Relaxed structures from a DFT study of interstitial H in amorphous Sn-Zn oxide (Sn:Zn = 1:1)

They can include metastable forms and reference structures, such as a clean host or a free molecule. Learned potentials proposed many of the starting structures, and made any amorphous part.

A periodic cell (HO93Sn31Zn31, charge -1), relaxed in r2SCAN:
156
Lattice="12.3916 0 0 0 12.3916 0 0 0 12.3916" pbc="T T T"
Sn 3.881 8.996 0.031
O 8.94 4.61 0.121
Zn 2.159 12.059 0.054
O 2.263 5.393 0.393
O 12.193 7.038 0.416
Zn 4.258 5.438 0.613
O 3.779 10.987 0.652
O 8.537 10.179 0.835
Sn 7.853 12.134 0.769
O 5.772 8.959 0.854
O 7.691 1.845 1.007
Sn 12.186 2.769 1.013
Zn 0.85 9.515 0.977
O 0.727 11.444 1.069
O 1.755 2.269 1.222
O 7.365 7.028 1.243
Zn 5.887 2.663 1.271
O 10.347 2.195 1.411
O 2.579 8.637 1.613
Zn 10.096 9.877 1.842
O 4.492 1.424 1.919
O 6.371 4.451 1.939
Sn 8.192 5.29 1.861
O 10.069 6.194 1.877
O 6.374 11.627 1.967
Zn 1.647 4.861 2.166
O 4.416 6.506 2.326
O 11.812 9.039 2.279
Sn 4.461 11.782 2.334
Zn 11.77 6.96 2.514
Sn 6.059 7.867 2.632
O 8.9 12.361 2.611
O 12.314 3.897 2.72
Sn 8.857 1.991 2.809
Zn 0.81 12.12 2.77
Sn 2.873 1.997 3.04
O 3.128 3.986 3.108
O 1.235 6.498 3.122
O 7.605 9.026 3.137
O 2.719 12.295 3.144
O 8.818 3.966 3.229
Sn 2.882 7.672 3.34
Zn 5.279 5.013 3.447
O 4.542 8.79 3.61
O 6.938 1.711 3.774
Zn 7.003 12.14 3.779
O 0.984 1.593 3.872
O 10.072 10.135 3.88
O 6.573 6.491 4.071
O 10.375 1.721 4.218
Sn 11.981 9.413 4.311
O 5.084 11.391 4.256
O 12.237 11.463 4.266
O 1.636 9.039 4.499
Zn 10.278 12.149 4.502
Sn 12.015 2.985 4.556
O 11.646 7.37 4.581
O 3.852 1.815 4.85
Sn 8.344 9.616 4.819
Zn 8.814 4.205 5.126
Zn 3.11 4.402 5.092
O 3.052 6.505 5.076
O 5.102 4.153 5.155
Zn 0.894 6.258 5.179
Zn 5.038 9.691 5.221
O 8.001 11.5 5.307
Sn 5.849 2.305 5.402
Zn 0.913 0.264 5.468
O 1.113 4.213 5.453
Zn 3.83 12.35 5.494
O 10.76 4.24 5.593
O 8.662 6.02 5.806
O 6.724 8.883 5.837
Zn 10.324 6.985 5.878
O 7.754 2.892 6.033
Sn 6.923 6.898 6.064
O 9.544 8.809 6.204
O 2.243 11.511 6.176
O 0.009 1.782 6.348
O 12.134 9.579 6.405
O 5.529 0.503 6.466
Sn 1.775 9.568 6.518
O 3.798 9.054 6.616
O 10.653 11.879 6.571
O 5.293 6.219 6.9
O 1.438 7.456 7.038
Sn 3.415 6.937 7.09
Zn 7.035 11.74 7.052
Zn 1.438 3.161 7.217
O 2.928 4.921 7.426
O 5.757 2.844 7.546
Sn 10.457 10.086 7.527
O 9.832 2.39 7.617
Sn 10.692 4.254 7.607
Zn 4.839 4.451 7.596
O 11.051 6.259 7.607
Sn 11.161 0.964 7.776
O 2.748 1.895 7.923
Sn 7.783 2.651 8.035
O 8.549 10.734 8.044
O 7.462 7.298 8.069
Zn 4.716 1.25 8.182
O 8.767 4.604 8.319
O 6.024 10.256 8.278
O 7.467 0.701 8.504
O 12.351 3.726 8.495
O 2.127 9.765 8.499
Zn 9.285 6.628 8.595
Zn 0.269 6.878 8.613
Sn 4.114 9.901 8.768
O 4.218 7.748 8.875
O 9.711 8.51 8.854
Sn 7.599 9.126 8.889
O 3.886 12.005 9.033
O 0.22 0.866 9.109
O 11.526 10.406 9.223
O 10.184 0.231 9.446
Zn 2.594 4.442 9.464
Sn 2.229 0.913 9.614
O 4.559 4.892 9.59
H 4.82 1.944 9.837
O 1.532 6 9.843
O 7.301 2.976 9.987
Zn 1.024 9.69 10.05
Sn 8.309 12.075 10.025
Sn 5.416 6.66 10.144
O 12.231 7.988 10.203
O 10.053 5.862 10.329
O 1.876 2.894 10.419
Zn 12.098 3.179 10.416
O 10.01 3.052 10.454
Zn 5.436 3.338 10.518
Sn 8.559 4.467 10.483
O 6.69 8.262 10.546
Sn 10.547 9.066 10.627
O 8.508 10.072 10.553
O 4.383 9.983 10.739
O 1.288 11.618 10.662
O 6.93 5.582 10.794
Sn 11.683 12.145 10.807
Zn 4.795 11.941 11.037
O 3.3 0.824 11.411
O 6.713 12.098 11.357
Sn 1.393 6.786 11.634
O 1.923 8.765 11.622
O 12.031 1.519 11.738
O 4.243 7.044 11.744
O 9.283 0.191 11.777
O 11.279 10.439 11.872
Zn 9.55 2.117 12.037
O 9.541 7.902 11.965
Zn 2.967 2.703 12.089
O 11.934 4.331 12.148
O 4.668 3.616 12.319
Sn 10.579 5.943 12.296
Sn 7.64 8.627 12.32

A periodic cell (HO93Sn31Zn31, charge -1), relaxed in HSE06:
156
Lattice="12.3916 0 0 0 12.3916 0 0 0 12.3916" pbc="T T T"
Sn 3.892 8.988 0.04
Zn 2.165 12.007 0.035
O 8.931 4.62 0.105
O 2.253 5.43 0.399
O 12.178 7.03 0.403
Zn 4.243 5.45 0.61
O 3.778 10.962 0.681
O 8.519 10.178 0.816
Sn 7.841 12.14 0.762
O 5.779 8.93 0.861
O 7.683 1.842 1.026
Sn 12.178 2.772 1.016
Zn 0.87 9.492 1.024
O 0.742 11.413 1.075
O 1.738 2.285 1.234
Zn 5.883 2.675 1.272
O 7.39 7.028 1.267
O 10.348 2.201 1.417
O 2.599 8.612 1.616
Sn 8.202 5.274 1.845
O 4.479 1.436 1.921
O 6.387 4.458 1.947
O 10.067 6.178 1.857
Zn 10.048 9.888 1.891
O 6.363 11.643 1.953
Zn 1.64 4.857 2.169
O 4.428 6.5 2.338
O 11.793 9.036 2.295
Sn 4.46 11.805 2.327
Zn 11.761 6.965 2.515
Sn 6.072 7.863 2.642
O 8.893 12.36 2.589
O 12.308 3.877 2.73
Sn 8.858 1.982 2.804
Zn 0.822 12.113 2.768
Sn 2.865 2 3.048
O 3.108 3.975 3.118
O 1.24 6.502 3.119
O 2.726 12.311 3.135
O 8.81 3.956 3.217
O 7.614 9.022 3.154
Sn 2.893 7.656 3.341
Zn 5.311 5.026 3.465
O 4.549 8.759 3.615
O 6.956 1.709 3.797
Zn 6.999 12.14 3.769
O 0.987 1.59 3.885
O 10.074 10.134 3.903
O 6.574 6.511 4.09
O 10.378 1.716 4.202
O 5.074 11.377 4.233
Sn 11.986 9.404 4.317
O 12.24 11.446 4.255
O 1.634 9.02 4.505
Zn 10.29 12.149 4.519
Sn 12.017 2.972 4.56
O 11.647 7.369 4.584
O 3.869 1.81 4.836
Sn 8.348 9.617 4.831
Zn 8.811 4.204 5.118
Zn 3.109 4.402 5.092
O 3.045 6.504 5.08
O 5.103 4.137 5.152
Zn 0.904 6.259 5.172
Zn 5.038 9.675 5.213
O 7.996 11.492 5.293
Sn 5.854 2.304 5.407
Zn 0.902 0.245 5.471
O 1.106 4.198 5.46
Zn 3.835 12.348 5.469
O 10.756 4.211 5.601
O 8.652 6.02 5.809
O 6.733 8.883 5.832
Zn 10.323 6.978 5.881
O 7.747 2.899 6.047
Sn 6.931 6.911 6.074
O 9.557 8.808 6.194
O 2.249 11.49 6.156
O 12.382 1.764 6.349
O 12.143 9.583 6.397
O 5.538 0.51 6.456
Sn 1.782 9.559 6.517
O 3.796 9.041 6.614
O 10.664 11.878 6.584
O 5.298 6.231 6.883
Sn 3.425 6.942 7.088
O 1.457 7.464 7.053
Zn 7.048 11.748 7.053
Zn 1.409 3.141 7.221
O 2.94 4.941 7.436
O 5.758 2.845 7.545
Sn 10.457 10.082 7.517
O 9.826 2.383 7.632
Sn 10.682 4.246 7.603
Zn 4.852 4.466 7.601
O 11.046 6.243 7.609
Sn 11.152 0.962 7.785
O 2.727 1.876 7.926
Sn 7.779 2.65 8.037
O 8.549 10.712 8.002
O 7.468 7.322 8.066
Zn 4.69 1.254 8.158
O 8.777 4.596 8.319
O 6.019 10.245 8.29
O 7.495 0.702 8.512
O 12.328 3.719 8.493
O 2.146 9.762 8.495
Zn 9.287 6.633 8.604
Zn 0.264 6.885 8.62
Sn 4.118 9.894 8.78
O 4.243 7.75 8.869
O 9.709 8.519 8.857
Sn 7.607 9.141 8.889
O 3.883 12 9.038
O 0.213 0.877 9.109
O 11.525 10.407 9.19
O 10.186 0.226 9.453
Zn 2.603 4.468 9.475
Sn 2.229 0.921 9.622
O 4.572 4.92 9.594
H 4.785 1.95 9.838
O 1.506 6 9.87
O 7.295 2.997 9.971
Zn 1.027 9.694 10.044
Sn 8.312 12.09 10.04
Sn 5.431 6.679 10.146
O 12.224 8.016 10.206
O 10.05 5.858 10.337
O 1.889 2.893 10.413
Zn 12.092 3.18 10.422
O 9.998 3.058 10.459
Zn 5.428 3.349 10.509
Sn 8.561 4.47 10.472
O 8.516 10.106 10.518
O 6.71 8.28 10.554
Sn 10.542 9.094 10.611
O 1.285 11.63 10.64
O 4.369 9.98 10.75
O 6.958 5.614 10.753
Sn 11.695 12.16 10.784
Zn 4.801 11.949 10.997
O 3.289 0.81 11.409
O 6.712 12.112 11.352
Sn 1.379 6.8 11.641
O 1.935 8.753 11.632
O 12.02 1.514 11.746
O 4.274 7.056 11.743
O 9.253 0.209 11.78
O 11.261 10.482 11.823
O 9.538 7.921 11.939
Zn 9.558 2.119 12.043
Zn 2.967 2.681 12.097
O 11.917 4.326 12.161
O 4.662 3.621 12.317
Sn 10.572 5.944 12.286
Sn 7.643 8.608 12.331

A periodic cell (HO93Sn31Zn31, charge +1), relaxed in r2SCAN:
156
Lattice="12.3916 0 0 0 12.3916 0 0 0 12.3916" pbc="T T T"
Zn 2.241 12.12 0.033
O 8.895 4.597 0.151
O 2.201 5.465 0.326
O 12.147 7.072 0.445
Zn 4.172 5.546 0.57
O 3.767 11.028 0.592
O 5.737 8.966 0.847
Zn 0.606 9.483 0.808
O 8.53 10.129 0.816
Sn 7.896 12.082 0.776
O 0.527 11.688 0.857
O 7.743 1.815 0.975
Sn 12.187 2.885 1.046
O 1.77 2.366 1.198
O 7.32 6.997 1.236
Zn 5.912 2.659 1.316
O 10.396 2.162 1.462
O 2.486 8.74 1.558
O 4.506 1.444 1.911
Sn 8.173 5.278 1.91
O 10.016 6.219 1.9
O 6.364 11.623 1.942
O 6.375 4.412 2.002
Zn 1.684 4.935 2.132
Zn 9.824 9.693 2.103
O 4.382 6.543 2.299
O 11.714 9.059 2.283
Sn 4.447 11.799 2.29
Zn 11.748 6.955 2.511
Sn 6.064 7.874 2.626
Zn 0.696 12.231 2.627
O 8.883 12.321 2.613
O 12.3 4.007 2.73
Sn 8.881 1.955 2.841
Sn 2.861 2.033 2.992
O 2.637 12.318 2.966
O 3.129 4.026 3.113
O 1.233 6.554 3.09
O 7.734 8.94 3.148
O 8.837 3.938 3.249
Sn 2.858 7.748 3.281
Zn 5.208 5.022 3.438
O 4.549 8.821 3.566
O 0.937 1.643 3.747
O 6.951 1.687 3.751
Zn 7.001 12.106 3.773
O 10.07 10.144 4.022
O 6.535 6.48 4.072
O 12.235 11.475 4.144
O 10.366 1.694 4.241
O 5.031 11.388 4.202
Sn 12.015 9.421 4.274
Sn 11.981 3.014 4.529
O 1.667 9.092 4.487
O 11.645 7.369 4.596
Zn 10.296 12.146 4.615
O 3.818 1.781 4.81
Sn 8.334 9.576 4.894
O 3.022 6.555 5.05
Zn 8.747 4.2 5.139
Zn 3.077 4.454 5.092
Zn 0.888 6.272 5.123
O 5.068 4.125 5.173
Zn 5.023 9.694 5.196
Zn 0.875 0.289 5.286
Sn 5.838 2.288 5.348
O 7.962 11.467 5.331
O 1.072 4.239 5.444
Zn 3.797 12.321 5.407
O 10.697 4.203 5.594
O 6.685 8.85 5.828
O 8.63 6.006 5.875
Zn 10.335 6.922 5.894
O 7.659 2.927 6.078
Sn 6.872 6.866 6.08
O 0.036 1.803 6.242
O 2.183 11.602 6.192
O 9.527 8.75 6.271
O 12.159 9.618 6.334
O 5.58 0.465 6.355
Sn 1.779 9.597 6.524
O 3.797 9.115 6.608
O 10.711 11.916 6.631
O 5.239 6.172 6.892
Zn 1.46 3.12 7.131
Sn 3.386 6.932 7.066
O 1.437 7.517 7.065
Zn 7.084 11.744 7.102
O 2.889 4.909 7.373
Sn 10.515 10.073 7.486
O 9.762 2.252 7.602
Sn 10.626 4.111 7.596
Zn 4.798 4.379 7.559
O 11.061 6.091 7.626
H 1.309 12.325 7.553
O 5.688 2.738 7.67
Sn 11.311 1.011 7.838
Zn 4.614 1.138 7.922
O 2.857 2.075 8.033
Sn 7.722 2.596 8.079
O 7.327 7.258 8.122
O 8.651 10.749 8.086
O 0.783 0.277 8.319
O 8.723 4.512 8.347
O 6.081 10.266 8.268
O 12.156 3.17 8.497
Zn 9.214 6.525 8.549
O 2.155 9.894 8.499
O 7.583 0.652 8.578
Zn 0.265 6.832 8.57
Sn 4.151 9.926 8.736
O 4.189 7.793 8.828
O 9.633 8.378 8.835
Sn 7.655 9.119 8.887
O 3.95 12.079 9.012
O 11.563 10.123 9.161
Zn 2.61 4.377 9.43
O 4.535 4.935 9.547
O 10.607 0.204 9.608
Sn 2.287 0.945 9.651
O 1.48 5.874 9.788
O 7.191 2.958 10.04
Sn 5.418 6.737 10.049
Zn 0.98 9.874 10.012
Sn 8.6 12.05 10.01
O 12.168 7.752 10.232
O 9.998 5.79 10.329
O 1.831 2.851 10.421
O 9.885 2.937 10.508
Zn 11.945 3.226 10.486
Sn 8.529 4.422 10.511
O 6.716 8.288 10.534
O 8.648 10.06 10.548
Sn 10.548 8.935 10.56
O 4.411 10.028 10.712
O 1.19 11.853 10.701
Zn 5.629 3.822 10.754
O 6.837 5.531 10.801
Zn 4.959 11.932 11.038
O 6.919 12.104 11.323
O 3.484 0.891 11.358
Sn 1.258 6.803 11.524
O 1.87 8.801 11.509
Sn 11.658 12.138 11.508
O 4.261 7.097 11.675
O 12.084 1.667 11.777
O 9.528 0.101 11.886
O 9.484 7.847 11.935
O 11.477 10.152 11.855
Zn 2.966 2.756 12.069
O 11.866 4.396 12.131
Zn 9.421 2.168 12.171
Sn 10.51 5.993 12.306
Sn 7.604 8.589 12.325
O 4.638 3.685 12.369
Sn 3.821 9.012 12.376

A periodic cell (HO93Sn31Zn31, charge +1), relaxed in HSE06:
156
Lattice="12.3916 0 0 0 12.3916 0 0 0 12.3916" pbc="T T T"
Sn 3.831 9.006 0.001
Zn 2.247 12.075 0.006
O 8.881 4.609 0.136
O 2.192 5.508 0.334
O 12.125 7.069 0.423
Zn 4.161 5.557 0.567
O 3.762 11.007 0.62
Zn 0.6 9.497 0.811
O 8.512 10.124 0.807
O 0.528 11.677 0.849
Sn 7.895 12.084 0.762
O 5.742 8.937 0.862
O 7.745 1.809 0.98
Sn 12.176 2.891 1.053
O 1.757 2.4 1.213
Zn 5.91 2.67 1.304
O 7.339 6.994 1.266
O 10.393 2.172 1.467
O 2.507 8.723 1.565
O 4.492 1.463 1.906
Sn 8.181 5.26 1.898
O 10.015 6.197 1.885
O 6.356 11.653 1.916
O 6.387 4.415 2.009
Zn 1.682 4.928 2.135
Zn 9.812 9.719 2.114
O 4.389 6.536 2.311
O 11.711 9.063 2.291
Sn 4.45 11.829 2.278
Zn 11.743 6.968 2.501
Sn 6.067 7.864 2.643
Zn 0.713 12.226 2.623
O 8.879 12.321 2.588
O 12.295 3.985 2.744
Sn 8.881 1.947 2.835
Sn 2.854 2.04 2.997
O 2.647 12.338 2.955
O 3.117 4.019 3.128
O 1.235 6.557 3.082
O 8.822 3.926 3.242
O 7.722 8.947 3.164
Sn 2.862 7.737 3.282
Zn 5.23 5.027 3.455
O 4.552 8.782 3.587
O 0.944 1.639 3.761
O 6.968 1.683 3.768
Zn 6.999 12.102 3.757
O 10.074 10.138 4.032
O 6.536 6.492 4.092
O 12.238 11.46 4.131
O 10.37 1.689 4.222
O 5.021 11.374 4.173
Sn 12.02 9.414 4.278
Sn 11.982 3 4.533
O 1.661 9.074 4.496
O 11.645 7.371 4.595
Zn 10.311 12.144 4.618
O 3.838 1.776 4.79
Sn 8.338 9.575 4.899
Zn 8.743 4.199 5.137
Zn 3.077 4.454 5.1
Zn 0.891 6.262 5.102
O 3.004 6.553 5.057
O 5.071 4.106 5.179
Zn 5.025 9.682 5.195
Zn 0.865 0.273 5.29
Sn 5.846 2.281 5.349
O 7.95 11.452 5.319
Zn 3.794 12.318 5.376
O 1.065 4.22 5.453
O 10.694 4.176 5.6
O 6.698 8.85 5.827
O 8.62 6.009 5.884
Zn 10.335 6.918 5.896
O 7.653 2.927 6.091
Sn 6.876 6.879 6.09
O 0.014 1.789 6.243
O 2.184 11.588 6.183
O 5.583 0.472 6.348
O 9.537 8.753 6.263
O 12.164 9.625 6.33
Sn 1.783 9.592 6.527
O 3.793 9.113 6.614
O 10.71 11.913 6.639
O 5.238 6.186 6.869
Zn 1.438 3.096 7.138
Sn 3.391 6.937 7.064
O 1.458 7.534 7.091
Zn 7.09 11.744 7.103
O 2.896 4.928 7.383
Sn 10.508 10.072 7.475
O 9.762 2.25 7.614
Sn 10.622 4.102 7.591
Zn 4.806 4.391 7.558
O 11.059 6.074 7.626
H 1.291 12.329 7.569
O 5.695 2.742 7.68
Sn 11.299 1.007 7.839
Zn 4.605 1.142 7.907
O 2.848 2.055 8.027
Sn 7.722 2.594 8.081
O 7.322 7.278 8.123
O 8.645 10.732 8.065
O 0.776 0.303 8.322
O 8.737 4.502 8.349
O 6.074 10.254 8.289
O 12.14 3.17 8.497
Zn 9.209 6.524 8.547
O 2.164 9.9 8.499
O 7.613 0.653 8.582
Zn 0.261 6.833 8.576
Sn 4.15 9.917 8.749
O 4.209 7.795 8.823
O 9.621 8.376 8.842
Sn 7.658 9.126 8.896
O 3.958 12.077 9.019
O 11.539 10.128 9.143
Zn 2.613 4.408 9.445
O 4.542 4.967 9.545
O 10.607 0.212 9.61
Sn 2.293 0.945 9.65
O 1.45 5.875 9.821
O 7.199 2.974 10.027
Zn 0.964 9.852 10.001
Sn 8.613 12.054 10.011
Sn 5.428 6.756 10.054
O 12.182 7.802 10.225
O 9.997 5.79 10.337
O 1.857 2.842 10.413
O 9.879 2.945 10.518
Zn 11.931 3.222 10.495
Sn 8.535 4.424 10.502
O 6.736 8.295 10.55
O 8.666 10.083 10.525
Sn 10.538 8.947 10.55
Zn 5.635 3.849 10.739
O 4.399 10.022 10.723
O 1.18 11.862 10.686
O 6.852 5.545 10.766
Zn 4.973 11.931 10.997
O 6.936 12.117 11.312
O 3.479 0.871 11.353
Sn 1.248 6.825 11.534
O 1.876 8.798 11.531
Sn 11.664 12.143 11.499
O 4.284 7.112 11.675
O 12.078 1.663 11.794
O 11.474 10.168 11.826
O 9.531 0.098 11.881
O 9.479 7.854 11.922
Zn 2.974 2.727 12.078
O 11.847 4.391 12.148
Zn 9.424 2.162 12.175
Sn 10.499 5.991 12.301
Sn 7.603 8.567 12.348
O 4.639 3.691 12.354

A periodic cell (HO93Sn31Zn31, charge +1), relaxed in r2SCAN:
156
Lattice="12.3916 0 0 0 12.3916 0 0 0 12.3916" pbc="T T T"
Zn 2.196 12.175 0
O 8.921 4.601 0.119
O 2.238 5.413 0.36
O 12.168 7.025 0.417
Zn 4.206 5.468 0.622
O 3.82 11.045 0.572
O 5.76 8.977 0.847
O 8.567 10.161 0.841
Sn 7.919 12.117 0.767
O 7.735 1.837 0.988
Sn 12.215 2.729 0.966
Zn 0.878 9.564 0.952
O 0.818 11.492 1.058
O 1.785 2.146 1.151
O 7.345 7.015 1.239
Zn 5.921 2.623 1.342
O 10.384 2.158 1.394
O 2.626 8.719 1.625
Zn 10.149 9.868 1.809
O 4.483 1.385 1.895
Sn 8.191 5.284 1.875
O 10.059 6.19 1.883
O 6.401 11.656 1.927
O 6.384 4.42 1.968
Zn 1.629 4.883 2.132
O 4.412 6.5 2.32
O 11.862 9.057 2.267
Sn 4.492 11.742 2.301
Zn 11.765 6.979 2.49
Sn 6.056 7.858 2.632
O 8.928 12.352 2.613
O 12.353 3.857 2.673
Sn 8.9 1.986 2.791
Zn 0.849 12.095 2.777
Sn 2.863 1.991 2.993
O 3.116 3.977 3.05
O 1.239 6.519 3.095
O 7.578 9.04 3.135
O 8.846 3.954 3.228
O 2.784 12.239 3.24
Sn 2.887 7.674 3.323
Zn 5.283 5.02 3.455
O 4.548 8.749 3.639
O 6.961 1.71 3.741
Zn 7.046 12.122 3.752
O 0.998 1.572 3.85
O 10.086 10.118 3.862
O 6.578 6.479 4.08
O 10.388 1.7 4.215
O 5.149 11.297 4.191
Sn 11.979 9.405 4.302
O 12.278 11.447 4.281
Sn 12.009 2.98 4.522
O 1.646 9.06 4.518
Zn 10.251 12.123 4.505
O 11.65 7.365 4.57
O 3.836 1.837 4.816
Sn 8.358 9.587 4.811
Zn 3.089 4.377 5.035
Zn 8.787 4.196 5.12
Zn 0.878 6.227 5.137
O 3.045 6.488 5.065
O 5.072 4.143 5.165
Zn 5.069 9.637 5.237
Zn 3.847 12.325 5.205
Sn 5.848 2.304 5.334
O 8.043 11.485 5.287
O 1.102 4.212 5.41
Zn 0.832 0.287 5.463
O 10.741 4.222 5.57
O 8.662 6.001 5.844
Zn 10.323 6.974 5.866
O 6.747 8.857 5.864
O 7.637 2.984 6.083
Sn 6.916 6.866 6.084
O 9.557 8.802 6.205
O 5.573 0.465 6.294
O 12.385 1.802 6.333
O 2.269 11.551 6.263
O 12.127 9.566 6.407
Sn 1.727 9.398 6.543
O 3.774 9.045 6.61
O 10.681 11.866 6.564
O 5.298 6.157 6.934
O 1.424 7.373 7.038
Zn 7.062 11.734 7.024
Sn 3.417 6.863 7.079
Zn 1.396 3.228 7.203
H 2.567 11.798 7.184
O 2.908 4.876 7.429
Sn 10.455 10.084 7.538
O 9.746 2.37 7.574
Sn 10.621 4.229 7.58
Zn 4.813 4.37 7.592
O 11.014 6.227 7.605
O 5.645 2.709 7.672
Sn 11.122 0.989 7.755
Zn 4.53 1.115 7.833
O 2.715 1.956 7.915
O 8.548 10.729 8.044
Sn 7.694 2.619 8.071
O 7.423 7.277 8.111
O 8.705 4.575 8.347
O 6.013 10.263 8.276
O 7.433 0.666 8.508
O 12.274 3.674 8.476
O 2.085 9.728 8.484
Zn 9.267 6.622 8.596
Zn 0.219 6.814 8.621
O 3.625 11.966 8.624
Sn 4.095 9.884 8.719
O 4.191 7.746 8.848
O 9.709 8.503 8.855
Sn 7.595 9.126 8.888
O 0.214 0.79 9.035
O 11.523 10.389 9.248
O 10.178 0.225 9.418
Zn 2.595 4.428 9.476
Sn 2.179 0.919 9.576
O 4.543 4.899 9.591
O 1.503 5.962 9.826
O 7.253 2.931 10.048
Sn 8.321 12.059 10.015
Sn 5.411 6.697 10.099
Zn 1.015 9.7 10.064
O 12.231 7.958 10.208
O 10.04 5.847 10.328
O 1.872 2.871 10.412
O 9.984 3.003 10.444
Zn 12.058 3.189 10.402
Sn 8.58 4.436 10.476
O 6.697 8.244 10.553
Sn 10.546 9.044 10.639
O 8.507 10.058 10.556
O 4.343 10.025 10.689
O 1.306 11.653 10.667
Zn 5.677 3.779 10.773
O 6.858 5.492 10.795
Sn 11.666 12.129 10.79
O 3.458 0.842 11.221
Zn 4.869 11.849 11.281
O 6.762 12.092 11.38
Sn 1.335 6.789 11.596
O 1.919 8.76 11.62
O 12.058 1.511 11.68
O 4.257 7.053 11.719
O 9.339 0.16 11.759
O 11.329 10.409 11.882
Zn 9.519 2.106 12.05
Zn 2.999 2.692 12.038
O 9.53 7.881 11.965
O 11.923 4.312 12.127
Sn 10.562 5.925 12.303
Sn 7.641 8.624 12.335
O 4.659 3.618 12.374
Sn 3.876 8.987 12.389

A periodic cell (HO93Sn31Zn31, charge +1), relaxed in HSE06:
156
Lattice="12.3916 0 0 0 12.3916 0 0 0 12.3916" pbc="T T T"
Sn 3.886 8.976 0.008
O 8.913 4.612 0.103
O 2.23 5.451 0.372
O 12.153 7.017 0.408
Zn 4.196 5.475 0.621
O 3.836 11.029 0.585
O 8.549 10.162 0.824
Sn 7.905 12.124 0.761
O 5.768 8.949 0.852
O 7.727 1.835 1.005
Sn 12.205 2.739 0.97
Zn 0.893 9.54 0.997
O 0.834 11.462 1.062
O 1.767 2.176 1.166
Zn 5.916 2.638 1.331
O 7.368 7.015 1.26
O 10.384 2.168 1.398
O 2.649 8.704 1.633
O 4.469 1.402 1.89
Sn 8.2 5.268 1.859
O 10.055 6.173 1.864
Zn 10.091 9.877 1.872
O 6.392 11.669 1.919
O 6.396 4.43 1.971
Zn 1.623 4.881 2.14
O 4.424 6.498 2.33
O 11.837 9.058 2.283
Sn 4.492 11.772 2.292
Zn 11.755 6.986 2.492
Sn 6.073 7.856 2.641
O 8.921 12.352 2.593
O 12.346 3.84 2.684
Sn 8.899 1.979 2.785
Zn 0.857 12.098 2.772
Sn 2.855 1.997 2.997
O 3.1 3.969 3.063
O 1.247 6.529 3.093
O 8.831 3.943 3.219
O 7.599 9.027 3.152
O 2.788 12.259 3.221
Sn 2.903 7.659 3.325
Zn 5.313 5.032 3.472
O 4.56 8.722 3.643
Zn 7.043 12.124 3.745
O 6.978 1.707 3.762
O 1.003 1.573 3.863
O 10.09 10.119 3.893
O 6.577 6.498 4.096
O 10.392 1.697 4.197
O 5.131 11.291 4.171
Sn 11.987 9.399 4.309
O 12.283 11.434 4.271
Sn 12.008 2.97 4.526
O 1.646 9.044 4.527
Zn 10.262 12.125 4.518
O 11.652 7.367 4.572
O 3.855 1.835 4.798
Sn 8.359 9.589 4.827
Zn 3.092 4.377 5.038
Zn 8.781 4.193 5.116
Zn 0.889 6.227 5.127
O 3.038 6.488 5.07
O 5.079 4.126 5.165
Zn 5.065 9.627 5.231
Zn 3.85 12.331 5.192
Sn 5.856 2.3 5.337
O 8.034 11.477 5.277
O 1.093 4.199 5.414
Zn 0.827 0.275 5.464
O 10.735 4.193 5.58
O 8.65 6.002 5.844
Zn 10.322 6.966 5.867
O 6.753 8.858 5.858
O 7.635 2.976 6.097
Sn 6.922 6.88 6.091
O 9.566 8.8 6.199
O 5.578 0.475 6.291
O 12.365 1.785 6.335
O 2.277 11.542 6.261
O 12.136 9.572 6.399
Sn 1.73 9.387 6.545
O 3.769 9.036 6.612
O 10.682 11.863 6.573
O 5.3 6.17 6.911
Zn 7.073 11.742 7.027
Sn 3.425 6.867 7.078
O 1.442 7.379 7.054
Zn 1.375 3.214 7.205
H 2.576 11.786 7.176
O 2.918 4.89 7.433
Sn 10.451 10.078 7.529
O 9.747 2.365 7.596
Sn 10.617 4.221 7.58
Zn 4.825 4.383 7.592
O 11.009 6.213 7.606
O 5.651 2.714 7.683
Sn 11.111 0.98 7.76
Zn 4.522 1.119 7.824
O 2.7 1.937 7.909
O 8.546 10.709 8.012
Sn 7.695 2.616 8.073
O 7.427 7.3 8.105
O 8.718 4.567 8.346
O 6.006 10.25 8.29
O 7.459 0.666 8.518
O 12.263 3.683 8.475
O 2.098 9.721 8.48
Zn 9.267 6.627 8.596
Zn 0.213 6.818 8.63
O 3.624 11.96 8.627
Sn 4.095 9.88 8.725
O 4.214 7.747 8.839
O 9.703 8.509 8.859
Sn 7.599 9.136 8.889
O 0.201 0.82 9.042
O 11.521 10.387 9.21
O 10.177 0.214 9.423
Zn 2.599 4.453 9.486
Sn 2.176 0.919 9.569
O 4.55 4.931 9.588
O 1.479 5.964 9.855
O 7.258 2.948 10.034
Sn 8.321 12.066 10.029
Sn 5.42 6.716 10.102
Zn 1.011 9.696 10.059
O 12.222 7.981 10.215
O 10.031 5.848 10.337
O 1.894 2.863 10.401
Zn 12.054 3.185 10.404
O 9.98 3.012 10.45
Sn 8.585 4.438 10.466
O 8.509 10.084 10.527
O 6.718 8.249 10.559
Sn 10.539 9.07 10.623
O 1.297 11.662 10.636
O 4.328 10.009 10.695
Zn 5.68 3.805 10.759
O 6.87 5.505 10.761
Sn 11.675 12.146 10.767
O 3.442 0.82 11.213
Zn 4.868 11.833 11.273
O 6.757 12.101 11.377
Sn 1.323 6.801 11.607
O 1.926 8.748 11.636
O 12.048 1.506 11.693
O 4.283 7.063 11.719
O 9.307 0.177 11.761
O 11.312 10.452 11.826
O 9.528 7.9 11.942
Zn 3.003 2.66 12.044
Zn 9.526 2.107 12.054
O 11.909 4.31 12.138
Sn 10.556 5.927 12.294
Sn 7.645 8.607 12.344
O 4.657 3.622 12.359
Zn 2.198 12.116 12.365
